Relaxed point defects in MgLi2Nb4O8 (P2/m)

Each is one defect in a periodic cell, named by the atoms that it adds and removes. Nearby atoms may have rearranged, and its site needn't be the most stable one. Unless it was free, the lattice is the bulk crystal's, which may come from another functional.

Nb in place of one Mg atom (Li12Mg5Nb25O48, charge -3), loosely relaxed in r2SCAN:
90
Lattice="-10.0376 0 0.0295 -5.0188 8.7523 0.0148 0.085 0 -10.5211" pbc="T T T"
Mg -4.93 2.88 -10.486
Mg -9.961 5.852 -10.473
Mg -9.968 8.747 -10.477
Nb -5.017 8.69 -10.293
O -5.974 6.985 -9.406
O -10.741 1.688 -9.256
O -3.396 0.004 -9.171
O -8.233 0.154 -9.182
O -5.727 1.455 -9.217
O -5.748 4.303 -9.237
O -10.77 4.414 -9.209
O -3.371 5.837 -9.177
O -10.76 7.306 -9.209
O -3.38 2.919 -9.135
O -8.378 2.968 -9.123
O -8.432 5.817 -9.116
Nb -6.583 8.74 -8.113
Nb -14.187 7.399 -7.972
Nb -6.64 0.018 -7.858
Nb -1.663 2.944 -7.871
Nb -6.671 5.805 -7.869
Nb -9.132 1.516 -7.792
Nb -4.121 1.454 -7.789
Nb -6.659 2.928 -7.85
Nb -9.167 4.395 -7.771
Nb -4.144 4.389 -7.8
Nb -11.699 5.847 -7.845
Nb -9.144 7.305 -7.776
O -0.825 1.448 -6.565
O -5.786 7.356 -6.643
O -8.299 0.008 -6.5
O -5.835 1.464 -6.481
O -3.294 2.908 -6.46
O -10.863 4.386 -6.465
O -5.833 4.367 -6.47
O -3.278 5.797 -6.463
O -10.869 7.299 -6.476
O -3.404 0.002 -6.415
O -8.31 2.937 -6.427
O -8.311 5.842 -6.44
Li -2.468 1.401 -5.312
Li -4.971 2.917 -5.252
Li -2.485 4.381 -5.257
Li -4.962 5.869 -5.289
Li -12.551 7.284 -5.267
Li -7.481 7.348 -5.284
Li -5.001 8.751 -5.314
Li -7.495 1.446 -5.238
Li -10.012 2.91 -5.244
Li -7.479 4.391 -5.231
Li -10.001 5.846 -5.232
Li -9.997 8.739 -5.227
O -1.641 0.012 -4.011
O -4.122 1.448 -3.962
O -9.145 1.454 -3.956
O -11.675 2.917 -3.998
O -6.666 2.894 -4.002
O -9.142 4.356 -3.973
O -4.116 4.366 -3.984
O -11.703 5.832 -3.98
O -6.638 5.849 -4.02
O -9.153 7.272 -3.958
O -11.704 8.744 -3.972
O -14.189 7.318 -3.932
Nb -5.818 1.439 -2.663
Nb -10.845 4.378 -2.659
Nb -5.82 4.352 -2.68
Nb -8.341 0.007 -2.569
Nb -10.85 1.476 -2.645
Nb -8.311 2.909 -2.591
Nb -3.291 2.917 -2.613
Nb -8.313 5.81 -2.604
Nb -3.324 5.833 -2.6
Nb -10.86 7.28 -2.648
Nb -5.844 7.304 -2.632
Nb -8.318 8.74 -2.582
O -1.624 0.028 -1.299
O -11.597 2.934 -1.312
O -6.576 2.897 -1.327
O -11.603 5.82 -1.308
O -6.582 5.793 -1.343
O -11.612 8.748 -1.304
O -4.212 1.448 -1.226
O -9.237 1.509 -1.211
O -4.206 4.335 -1.233
O -9.228 4.384 -1.221
O -4.181 7.213 -1.191
O -9.244 7.292 -1.214
Mg -10.011 2.997 0.029
Mg -5.025 5.717 0.01

Nb in place of one Mg atom (Li12Mg5Nb25O48, charge +2, atomic moments summing to 0.9 μB), loosely relaxed in r2SCAN:
90
Lattice="-10.0376 0 0.0295 -5.0188 8.7523 0.0148 0.085 0 -10.5211" pbc="T T T"
Mg -4.94 0 -10.504
Nb 0.078 0.001 -10.518
Mg -4.94 2.892 -10.504
Mg -9.959 3.011 -10.49
Mg -4.94 5.742 -10.504
Mg -9.961 5.86 -10.489
O -5.796 7.235 -9.265
O -8.366 0.002 -9.208
O -10.813 1.517 -9.25
O -5.756 1.454 -9.232
O -10.784 4.394 -9.215
O -5.765 4.358 -9.23
O -10.776 7.299 -9.218
O -3.387 0 -9.142
O -8.416 2.92 -9.132
O -3.392 2.921 -9.136
O -8.412 5.832 -9.12
O -3.398 5.832 -9.146
Nb -6.667 0.002 -7.886
Nb -1.674 0.001 -7.896
Nb -6.68 2.916 -7.886
Nb -1.672 2.931 -7.895
Nb -11.7 5.84 -7.871
Nb -6.692 5.824 -7.881
Nb -9.179 1.469 -7.814
Nb -4.155 1.462 -7.814
Nb -9.176 4.38 -7.8
Nb -4.157 4.375 -7.815
Nb -9.175 7.294 -7.799
Nb -4.161 7.286 -7.829
O -0.83 1.457 -6.551
O -3.3 -0.001 -6.501
O -5.853 1.457 -6.528
O -8.33 2.907 -6.496
O -3.303 2.92 -6.503
O -10.872 4.379 -6.513
O -5.853 4.375 -6.528
O -8.324 5.832 -6.488
O -3.311 5.843 -6.51
O -10.873 7.298 -6.513
O -5.85 7.296 -6.535
O -13.352 8.751 -6.496
Li 0.037 0 -5.257
Li -4.983 0 -5.243
Li -7.494 1.457 -5.239
Li -2.471 1.457 -5.246
Li -10.002 2.917 -5.227
Li -4.982 2.916 -5.242
Li -7.492 4.376 -5.235
Li -2.473 4.377 -5.25
Li -10.002 5.837 -5.228
Li -4.982 5.835 -5.243
Li -12.514 7.296 -5.225
Li -7.491 7.296 -5.231
O -6.666 0.001 -3.986
O -1.633 0.001 -3.976
O -4.112 1.455 -3.96
O -6.66 2.921 -3.985
O -1.636 2.909 -3.992
O -4.112 4.374 -3.959
O -11.681 5.833 -3.969
O -6.655 5.846 -3.977
O -9.135 1.457 -3.937
O -9.131 4.378 -3.945
O -14.155 7.296 -3.922
O -9.131 7.296 -3.944
Nb -5.81 1.458 -2.673
Nb -10.827 4.378 -2.658
Nb -5.81 4.372 -2.672
Nb -10.83 7.292 -2.658
Nb -5.806 7.283 -2.658
Nb -8.291 -0.001 -2.591
Nb -10.824 1.467 -2.643
Nb -8.293 2.93 -2.592
Nb -3.285 2.911 -2.601
Nb -13.313 5.823 -2.577
Nb -8.304 5.837 -2.586
Nb -8.318 8.751 -2.586
O -6.573 2.921 -1.352
O -6.579 0 -1.344
O -4.209 1.453 -1.255
O -11.587 2.921 -1.326
O -4.2 4.359 -1.258
O -11.593 5.832 -1.337
O -6.568 5.832 -1.34
O -6.618 8.751 -1.264
O -9.189 1.518 -1.208
O -9.219 4.395 -1.242
O -4.172 7.237 -1.222
O -9.228 7.299 -1.24

Nb in place of one Mg atom (Li12Mg5Nb25O48, charge -2, atomic moments summing to 0.9 μB), loosely relaxed in r2SCAN:
90
Lattice="-10.0376 0 0.0295 -5.0188 8.7523 0.0148 0.085 0 -10.5211" pbc="T T T"
Mg -4.955 0.002 -10.481
Mg -4.946 2.895 -10.477
Mg -9.951 5.872 -10.461
Nb 0.018 0.061 -10.282
O -0.936 1.761 -9.387
O -5.729 7.06 -9.269
O -5.748 1.446 -9.229
O -8.397 2.93 -9.167
O -5.754 4.336 -9.225
O -10.771 4.444 -9.215
O -10.744 7.294 -9.196
O -13.224 8.573 -9.182
O -3.412 2.926 -9.126
O -8.398 5.829 -9.121
O -3.355 5.772 -9.142
O -8.415 8.744 -9.149
Nb -6.593 8.744 -8.105
Nb -9.181 1.367 -8.02
Nb -6.684 2.904 -7.858
Nb -1.663 2.948 -7.874
Nb -6.684 5.805 -7.859
Nb -4.138 1.451 -7.789
Nb -9.169 4.37 -7.782
Nb -4.15 4.355 -7.784
Nb -11.681 5.824 -7.829
Nb -4.107 7.222 -7.814
Nb -9.145 7.293 -7.771
Nb -11.668 8.745 -7.841
O -0.775 1.39 -6.658
O -5.84 7.306 -6.565
O -5.856 1.454 -6.48
O -3.296 2.908 -6.451
O -10.855 4.375 -6.454
O -5.84 4.371 -6.476
O -10.861 7.289 -6.467
O -13.344 8.751 -6.503
O -8.278 2.98 -6.437
O -8.305 5.842 -6.447
O -3.294 5.813 -6.444
O -8.424 8.745 -6.4
Li 0.026 0.007 -5.352
Li -4.99 0.004 -5.254
Li -2.477 1.395 -5.321
Li -7.538 1.483 -5.296
Li -9.956 2.893 -5.307
Li -4.991 2.906 -5.253
Li -7.493 4.38 -5.252
Li -2.465 4.36 -5.252
Li -4.989 5.836 -5.255
Li -7.495 7.354 -5.298
Li -9.99 5.839 -5.24
Li -12.515 7.304 -5.23
O -6.682 0.006 -3.979
O -1.645 0.004 -3.995
O -4.135 1.467 -3.959
O -11.673 2.911 -3.983
O -6.673 2.924 -3.978
O -9.137 4.397 -3.951
O -4.123 4.382 -3.967
O -6.659 5.847 -3.987
O -11.683 5.851 -3.976
O -9.151 1.458 -3.938
O -14.161 7.303 -3.926
O -9.145 7.302 -3.94
Nb -5.837 1.466 -2.66
Nb -10.841 4.393 -2.663
Nb -5.823 4.378 -2.667
Nb -5.823 7.289 -2.661
Nb -8.323 0.006 -2.569
Nb -3.304 0.009 -2.602
Nb -10.85 1.471 -2.638
Nb -8.321 2.937 -2.585
Nb -3.295 2.921 -2.612
Nb -13.325 5.835 -2.575
Nb -8.307 5.849 -2.589
Nb -10.843 7.304 -2.646
O -6.587 0.006 -1.321
O -1.606 0.007 -1.33
O -6.582 2.93 -1.327
O -11.606 2.952 -1.333
O -11.597 5.846 -1.317
O -6.574 5.832 -1.332
O -9.219 1.541 -1.201
O -4.224 1.458 -1.239
O -9.23 4.419 -1.231
O -4.207 4.36 -1.248
O -9.235 7.306 -1.223
O -4.207 7.254 -1.238
Mg -10.059 3.037 0.027
Mg -4.983 5.753 0.016

Nb in place of one O atom (Li12Mg6Nb25O47, charge +1), loosely relaxed in r2SCAN:
90
Lattice="-10.0376 0 0.0295 -5.0188 8.7523 0.0148 0.085 0 -10.5211" pbc="T T T"
Mg -0.191 0.041 -10.483
Mg -4.719 0.054 -10.491
Mg -9.94 2.917 -10.49
Mg -4.925 2.92 -10.494
Mg -9.83 5.801 -10.484
Mg -5.133 5.783 -10.503
Nb -12.647 7.641 -10.098
O -3.31 5.809 -9.265
O -10.709 7.266 -9.273
O -5.653 1.448 -9.238
O -10.799 1.489 -9.24
O -8.365 2.931 -9.171
O -10.729 4.375 -9.227
O -5.741 4.355 -9.237
O -5.817 7.231 -9.236
O -3.343 2.913 -9.146
O -8.364 5.832 -9.11
O -8.331 8.738 -9.099
Nb -9.103 1.413 -7.903
Nb -6.651 2.899 -7.899
Nb -1.607 2.906 -7.895
Nb -6.656 5.815 -7.853
Nb -4.109 7.255 -7.884
Nb -11.609 8.743 -7.862
Nb -6.629 8.747 -7.858
Nb -4.093 1.465 -7.799
Nb -9.129 4.346 -7.801
Nb -4.115 4.364 -7.831
Nb -11.634 5.782 -7.829
Nb -9.117 7.285 -7.77
O -10.803 1.434 -6.526
O -5.795 1.512 -6.505
O -8.278 2.878 -6.515
O -3.258 2.928 -6.497
O -10.814 4.334 -6.481
O -5.803 4.364 -6.525
O -13.283 5.804 -6.474
O -8.296 5.811 -6.461
O -10.821 7.233 -6.467
O -5.834 7.3 -6.519
O -13.289 8.706 -6.545
O -8.285 8.748 -6.46
Li -9.982 0.002 -5.294
Li -4.991 0.011 -5.265
Li -7.483 1.463 -5.286
Li -2.455 1.469 -5.272
Li -9.981 2.898 -5.277
Li -4.981 2.924 -5.271
Li -7.484 4.362 -5.26
Li -4.967 5.852 -5.289
Li -12.503 7.287 -5.252
Li -7.479 7.299 -5.255
Li -12.501 4.38 -5.236
Li -9.999 5.83 -5.238
O -6.689 0.022 -3.966
O -1.662 0.02 -4.014
O -9.161 1.485 -3.967
O -4.153 1.482 -3.957
O -6.686 2.928 -3.979
O -1.669 2.956 -3.992
O -4.137 4.394 -3.958
O -6.679 5.854 -3.992
O -9.173 4.399 -3.945
O -11.71 5.863 -3.94
O -14.175 7.311 -3.932
O -9.174 7.313 -3.95
Nb -10.863 1.489 -2.678
Nb -5.844 1.484 -2.653
Nb -5.84 4.388 -2.68
Nb -5.848 7.316 -2.686
Nb -8.351 0.043 -2.614
Nb -3.317 0.018 -2.639
Nb -8.335 2.94 -2.601
Nb -3.312 2.941 -2.607
Nb -10.864 4.408 -2.633
Nb -13.358 5.846 -2.574
Nb -8.332 5.855 -2.615
Nb -10.856 7.317 -2.64
O -1.621 0.02 -1.393
O -6.628 5.859 -1.37
O -9.273 1.487 -1.275
O -4.208 1.483 -1.264
O -11.617 2.936 -1.335
O -6.6 2.942 -1.343
O -9.235 4.393 -1.251
O -4.247 4.401 -1.252
O -6.634 0.011 -1.231
O -11.638 5.918 -1.239
O -9.225 7.316 -1.242
O -4.24 7.329 -1.184

Nb in place of one O atom (Li12Mg6Nb25O47, charge +3, atomic moments summing to 1.7 μB), loosely relaxed in r2SCAN:
90
Lattice="-10.0376 0 0.0295 -5.0188 8.7523 0.0148 0.085 0 -10.5211" pbc="T T T"
Mg -4.759 2.945 -10.491
Mg -10.2 2.971 -10.482
Mg -9.958 5.824 -10.474
Mg -4.944 5.82 -10.495
Mg -9.706 8.685 -10.471
Mg -5.248 8.703 -10.491
Nb -7.549 1.256 -10.292
O -5.687 1.455 -9.283
O -10.804 1.475 -9.197
O -8.37 2.901 -9.223
O -10.767 4.386 -9.195
O -5.714 4.355 -9.218
O -10.707 7.306 -9.198
O -5.754 7.269 -9.216
O -3.313 -0.001 -9.09
O -3.331 2.908 -9.098
O -8.373 5.83 -9.112
O -3.358 5.834 -9.138
Nb -1.629 2.921 -7.85
Nb -11.661 5.839 -7.86
Nb -6.639 5.826 -7.866
Nb -9.144 1.455 -7.814
Nb -4.097 1.455 -7.775
Nb -6.624 2.941 -7.844
Nb -9.138 4.377 -7.804
Nb -4.117 4.387 -7.796
Nb -14.15 7.293 -7.812
Nb -9.124 7.273 -7.769
Nb -11.624 8.73 -7.826
Nb -6.639 8.745 -7.835
O -8.279 0.007 -6.512
O -0.79 1.445 -6.525
O -5.818 1.469 -6.499
O -8.277 2.909 -6.497
O -3.277 2.919 -6.476
O -10.819 4.376 -6.502
O -5.808 4.385 -6.506
O -8.286 5.807 -6.479
O -13.304 5.852 -6.475
O -10.825 7.259 -6.483
O -5.789 7.29 -6.52
O -8.292 8.745 -6.456
Li -2.47 1.446 -5.238
Li -7.497 1.45 -5.225
Li -9.994 2.901 -5.231
Li -4.994 2.902 -5.22
Li -7.5 4.366 -5.216
Li -2.478 4.373 -5.239
Li -10.012 5.824 -5.221
Li -4.983 5.828 -5.232
Li -12.507 7.269 -5.216
Li -7.491 7.27 -5.221
Li -10.002 8.728 -5.201
Li -4.97 8.737 -5.249
O -4.175 1.438 -3.961
O -1.676 2.898 -4
O -6.703 5.794 -3.957
O -4.162 7.261 -3.95
O -6.694 8.729 -3.987
O -9.174 1.438 -3.934
O -6.706 2.892 -3.943
O -9.175 4.356 -3.931
O -4.174 4.358 -3.939
O -11.724 5.83 -3.944
O -9.193 7.264 -3.931
O -11.725 8.73 -3.932
Nb -5.845 1.434 -2.652
Nb -0.85 1.439 -2.694
Nb -10.881 4.364 -2.653
Nb -5.864 7.256 -2.669
Nb -8.361 2.911 -2.589
Nb -3.329 2.897 -2.625
Nb -5.862 4.347 -2.629
Nb -8.347 5.808 -2.577
Nb -3.331 5.811 -2.589
Nb -10.877 7.263 -2.622
Nb -13.388 8.707 -2.587
Nb -8.352 8.727 -2.621
O -6.669 8.736 -1.375
O -4.216 1.434 -1.252
O -11.672 2.889 -1.35
O -11.634 5.81 -1.31
O -6.619 5.815 -1.327
O -6.637 0 -1.214
O -6.639 2.823 -1.216
O -9.286 4.341 -1.224
O -4.227 4.36 -1.249
O -9.242 7.264 -1.24
O -4.274 7.285 -1.243
O -9.284 1.431 -1.144

Nb in place of one O atom (Li12Mg6Nb25O47, charge +5), loosely relaxed in r2SCAN:
90
Lattice="-10.0376 0 0.0295 -5.0188 8.7523 0.0148 0.085 0 -10.5211" pbc="T T T"
Mg -4.67 0.078 -10.476
Mg -0.27 0.06 -10.507
Mg -9.964 2.929 -10.474
Mg -4.944 2.932 -10.483
Mg -9.673 5.785 -10.467
Mg -5.234 5.786 -10.489
Nb -12.484 7.304 -10.457
O -3.355 5.857 -9.291
O -10.703 7.315 -9.309
O -10.757 1.491 -9.181
O -5.699 1.458 -9.217
O -10.709 4.41 -9.209
O -5.758 4.376 -9.197
O -5.779 7.3 -9.212
O -3.301 0.018 -9.084
O -8.375 2.92 -9.103
O -3.35 2.931 -9.126
O -8.318 5.859 -9.066
Nb -6.634 0.029 -7.873
Nb -11.656 2.942 -7.855
Nb -6.638 2.925 -7.867
Nb -11.643 5.836 -7.859
Nb -1.616 0.019 -7.842
Nb -9.134 1.498 -7.796
Nb -4.106 1.497 -7.787
Nb -9.123 4.382 -7.773
Nb -4.115 4.389 -7.833
Nb -6.637 5.853 -7.824
Nb -14.138 7.335 -7.826
Nb -9.11 7.315 -7.771
O -8.275 0.004 -6.507
O -3.276 0.017 -6.479
O -10.808 1.485 -6.501
O -5.806 1.483 -6.513
O -8.287 2.918 -6.478
O -3.262 2.963 -6.509
O -10.831 4.395 -6.51
O -5.787 4.392 -6.523
O -13.29 5.864 -6.514
O -8.298 5.858 -6.464
O -10.843 7.311 -6.522
O -5.779 7.318 -6.518
Li -9.983 0.011 -5.231
Li -4.994 0.028 -5.223
Li -7.492 1.469 -5.221
Li -2.477 1.491 -5.238
Li -10.012 2.933 -5.21
Li -4.998 2.93 -5.235
Li -7.504 4.38 -5.222
Li -2.481 4.394 -5.239
Li -10.023 5.854 -5.209
Li -4.974 5.856 -5.249
Li -12.519 7.307 -5.212
Li -7.495 7.309 -5.229
O -1.679 0.013 -3.992
O -1.689 2.956 -3.966
O -6.694 5.851 -3.979
O -6.718 0.006 -3.916
O -9.181 1.476 -3.92
O -4.186 1.479 -3.933
O -6.707 2.908 -3.945
O -9.201 4.383 -3.919
O -4.161 4.395 -3.928
O -11.735 5.857 -3.902
O -14.188 7.302 -3.888
O -9.211 7.308 -3.937
Nb -0.85 1.487 -2.684
Nb -5.869 4.37 -2.667
Nb -5.882 7.311 -2.675
Nb -8.377 0.035 -2.578
Nb -3.345 0.016 -2.637
Nb -5.862 1.48 -2.622
Nb -8.353 2.927 -2.572
Nb -3.342 2.934 -2.588
Nb -10.874 4.379 -2.612
Nb -8.35 5.848 -2.62
Nb -3.342 5.834 -2.575
Nb -10.867 7.304 -2.613
O -1.67 0.008 -1.402
O -6.669 5.855 -1.378
O -4.221 1.485 -1.259
O -11.642 2.925 -1.319
O -6.624 2.939 -1.33
O -6.644 0.012 -1.159
O -9.3 1.452 -1.215
O -9.235 4.375 -1.248
O -4.28 4.407 -1.236
O -11.633 5.843 -1.165
O -9.233 7.308 -1.235
O -4.3 7.322 -1.13

Nb in place of one O atom (Li12Mg6Nb25O47, charge -1), loosely relaxed in r2SCAN:
90
Lattice="-10.0376 0 0.0295 -5.0188 8.7523 0.0148 0.085 0 -10.5211" pbc="T T T"
Mg -4.711 0.05 -10.494
Mg -0.193 0.014 -10.485
Mg -4.923 2.917 -10.504
Mg -9.826 5.809 -10.483
Mg -5.157 5.778 -10.494
Nb -12.639 7.641 -10.304
O -3.33 5.813 -9.264
O -10.691 7.28 -9.289
O -10.807 1.492 -9.245
O -5.646 1.462 -9.249
O -8.369 2.948 -9.175
O -5.75 4.349 -9.238
O -10.731 4.382 -9.233
O -5.837 7.229 -9.225
O -3.348 2.915 -9.15
O -8.358 5.834 -9.111
O -8.324 8.744 -9.1
Nb -9.107 1.426 -7.905
Nb -6.653 2.897 -7.897
Nb -1.617 2.913 -7.895
Nb -4.096 7.253 -7.896
Nb -11.613 8.73 -7.898
Nb -6.623 8.748 -7.851
Nb -4.101 1.466 -7.799
Nb -9.135 4.359 -7.8
Nb -4.114 4.372 -7.835
Nb -11.656 5.81 -7.846
Nb -6.654 5.819 -7.843
Nb -9.13 7.287 -7.775
O -0.779 1.442 -6.551
O -13.286 8.717 -6.558
O -5.803 1.508 -6.503
O -8.28 2.892 -6.511
O -3.265 2.93 -6.494
O -10.826 4.347 -6.485
O -5.804 4.365 -6.518
O -13.293 5.801 -6.461
O -8.3 5.817 -6.456
O -10.822 7.24 -6.459
O -5.825 7.306 -6.506
O -8.292 8.751 -6.458
Li -9.939 0.028 -5.251
Li -5.013 0.007 -5.274
Li -7.517 1.444 -5.254
Li -2.454 1.468 -5.272
Li -9.983 2.897 -5.272
Li -4.99 2.923 -5.27
Li -7.484 4.36 -5.259
Li -4.95 5.866 -5.281
Li -7.474 7.305 -5.256
Li -12.502 4.391 -5.233
Li -10.013 5.834 -5.243
Li -12.506 7.305 -5.236
O -1.667 0.015 -4.034
O -9.198 1.542 -4.007
O -4.152 1.485 -3.981
O -6.681 2.928 -3.998
O -1.673 2.964 -4.011
O -9.179 4.398 -3.964
O -4.137 4.404 -3.963
O -6.674 5.851 -4.017
O -9.172 7.308 -3.969
O -6.7 0.006 -3.93
O -11.712 5.864 -3.929
O -14.132 7.33 -3.874
Nb -3.31 0.021 -2.652
Nb -10.86 1.48 -2.687
Nb -5.836 1.484 -2.658
Nb -5.844 4.386 -2.688
Nb -5.85 7.321 -2.689
Nb -8.339 2.921 -2.617
Nb -3.303 2.94 -2.618
Nb -10.86 4.398 -2.637
Nb -8.33 5.839 -2.631
Nb -10.833 7.317 -2.629
Nb -13.362 5.847 -2.537
Nb -13.31 8.731 -2.411
O -1.639 0.02 -1.392
O -6.663 5.832 -1.376
O -9.286 1.504 -1.252
O -4.178 1.5 -1.271
O -11.616 2.938 -1.33
O -6.595 2.941 -1.349
O -9.233 4.386 -1.253
O -9.189 7.302 -1.251
O -6.436 0.05 -1.209
O -4.252 4.381 -1.25
O -11.607 5.901 -1.222
O -4.409 7.181 -1.126
Mg -10.033 2.918 0.029

Nb in place of one O atom (Li12Mg6Nb25O47, charge -3), loosely relaxed in r2SCAN:
90
Lattice="-10.0376 0 0.0295 -5.0188 8.7523 0.0148 0.085 0 -10.5211" pbc="T T T"
Mg -4.93 2.898 -10.472
Mg -9.943 5.838 -10.489
Mg -14.945 8.751 -10.468
Mg -9.988 8.747 -10.428
O -10.764 1.449 -9.269
O -10.758 4.367 -9.273
O -5.703 4.399 -9.291
O -10.728 7.24 -9.257
O -5.728 7.285 -9.289
O -5.724 1.446 -9.16
O -8.429 2.899 -9.173
O -3.363 2.928 -9.168
O -8.37 5.807 -9.179
O -3.348 5.836 -9.194
O -8.377 8.716 -9.156
O -8.391 0.003 -9.139
Nb -6.663 2.934 -7.886
Nb -1.622 2.911 -7.934
Nb -4.117 4.373 -7.871
Nb -11.67 5.826 -7.9
Nb -6.654 5.83 -7.916
Nb -4.126 7.275 -7.852
Nb -6.648 8.739 -7.918
Nb -9.147 1.448 -7.845
Nb -9.151 4.368 -7.838
Nb -9.131 7.273 -7.842
Nb -6.616 0.014 -7.744
Nb -4.115 1.444 -7.738
O -0.793 1.449 -6.547
O -8.374 2.925 -6.465
O -3.147 2.986 -6.509
O -10.826 4.368 -6.511
O -5.797 4.454 -6.504
O -8.295 5.815 -6.491
O -3.285 5.811 -6.508
O -10.813 7.167 -6.486
O -5.828 7.27 -6.528
O -8.206 8.677 -6.478
O -13.466 8.665 -6.442
Nb -5.881 1.627 -5.615
Li -8.203 1.326 -5.355
Li -4.486 3.556 -5.416
Li -9.701 8.229 -5.371
Li -2.519 1.447 -5.27
Li -10.09 2.97 -5.262
Li -7.465 4.357 -5.275
Li -12.341 4.467 -5.259
Li -9.961 5.74 -5.257
Li -4.975 5.958 -5.265
Li -7.402 7.219 -5.267
Li -5.119 8.659 -5.292
Li -12.471 7.322 -5.245
O -6.615 0.022 -4.097
O -4.13 1.418 -4.056
O -1.65 2.927 -4.009
O -6.728 2.986 -4.016
O -11.664 5.849 -3.989
O -6.651 5.837 -3.988
O -6.662 8.745 -3.983
O -9.2 1.472 -3.911
O -9.149 4.384 -3.943
O -4.086 4.424 -3.94
O -14.149 7.304 -3.942
O -9.106 7.256 -3.947
Nb -5.819 1.465 -2.682
Nb -0.823 1.458 -2.66
Nb -5.815 4.368 -2.655
Nb -5.803 7.285 -2.651
Nb -8.295 0.017 -2.578
Nb -8.317 2.923 -2.565
Nb -3.306 2.895 -2.598
Nb -10.848 4.385 -2.638
Nb -8.303 5.84 -2.573
Nb -13.306 5.852 -2.561
Nb -10.827 7.319 -2.649
Nb -8.327 8.746 -2.572
O -6.572 0.014 -1.322
O -11.615 2.917 -1.306
O -6.574 2.921 -1.316
O -6.573 5.828 -1.323
O -11.591 5.854 -1.311
O -6.58 8.746 -1.322
O -4.229 1.45 -1.219
O -9.237 1.466 -1.213
O -9.231 4.38 -1.219
O -4.198 4.38 -1.233
O -9.23 7.294 -1.208
O -4.19 7.306 -1.228
Mg -10.045 2.914 0.029
Mg -4.998 5.828 0.01

Nb in place of one O atom (Li12Mg6Nb25O47, charge +2, atomic moments summing to 0.8 μB), loosely relaxed in r2SCAN:
90
Lattice="-10.0376 0 0.0295 -5.0188 8.7523 0.0148 0.085 0 -10.5211" pbc="T T T"
Mg -4.795 2.942 -10.486
Mg -10.17 2.962 -10.48
Mg -9.952 5.823 -10.469
Mg -4.946 5.824 -10.493
Mg -9.719 8.687 -10.462
Mg -5.24 8.717 -10.469
Nb -7.586 1.127 -10.168
O -5.678 1.477 -9.27
O -0.809 1.5 -9.228
O -8.359 2.891 -9.235
O -10.76 4.388 -9.205
O -5.718 4.362 -9.222
O -3.355 5.832 -9.159
O -10.68 7.3 -9.201
O -5.776 7.265 -9.228
O -3.315 0.004 -9.09
O -3.342 2.915 -9.102
O -8.367 5.829 -9.114
Nb -1.625 0.001 -7.852
Nb -1.637 2.932 -7.852
Nb -11.662 5.846 -7.869
Nb -6.636 5.831 -7.866
Nb -14.138 7.322 -7.853
Nb -6.581 0.002 -7.847
Nb -9.167 1.464 -7.837
Nb -4.098 1.461 -7.766
Nb -6.616 2.943 -7.841
Nb -9.134 4.376 -7.806
Nb -4.119 4.398 -7.801
Nb -9.118 7.276 -7.765
O -8.279 0.024 -6.538
O -0.803 1.448 -6.521
O -5.812 1.506 -6.481
O -8.274 2.912 -6.497
O -3.276 2.932 -6.468
O -10.819 4.379 -6.501
O -5.805 4.396 -6.498
O -8.282 5.806 -6.472
O -13.3 5.867 -6.489
O -10.819 7.237 -6.48
O -5.78 7.3 -6.528
O -8.289 8.746 -6.445
Li -2.471 1.449 -5.24
Li -7.497 1.454 -5.239
Li -9.993 2.899 -5.241
Li -4.99 2.909 -5.221
Li -7.499 4.363 -5.222
Li -2.476 4.379 -5.248
Li -10.01 5.821 -5.229
Li -4.976 5.837 -5.249
Li -12.505 7.272 -5.237
Li -7.486 7.271 -5.227
Li -15.004 8.739 -5.235
Li -10.007 8.728 -5.213
O -4.175 1.435 -3.953
O -1.677 2.896 -3.996
O -6.703 5.791 -3.959
O -4.161 7.259 -3.955
O -6.696 8.726 -3.984
O -9.174 1.435 -3.935
O -6.707 2.887 -3.939
O -9.174 4.351 -3.929
O -4.173 4.353 -3.938
O -11.724 5.825 -3.946
O -9.193 7.262 -3.929
O -11.726 8.727 -3.933
Nb -0.846 1.434 -2.689
Nb -10.88 4.359 -2.65
Nb -5.863 7.253 -2.669
Nb -5.852 1.43 -2.642
Nb -8.358 2.899 -2.578
Nb -3.328 2.893 -2.616
Nb -5.866 4.339 -2.626
Nb -8.347 5.805 -2.577
Nb -3.331 5.807 -2.59
Nb -10.879 7.261 -2.621
Nb -13.39 8.705 -2.586
Nb -8.353 8.723 -2.614
O -6.664 8.731 -1.368
O -11.665 2.887 -1.343
O -11.633 5.807 -1.309
O -6.62 5.811 -1.328
O -4.272 7.277 -1.252
O -9.275 1.422 -1.154
O -4.218 1.43 -1.246
O -6.641 2.816 -1.223
O -9.282 4.343 -1.224
O -4.23 4.356 -1.247
O -9.243 7.262 -1.236
O -11.668 8.743 -1.191
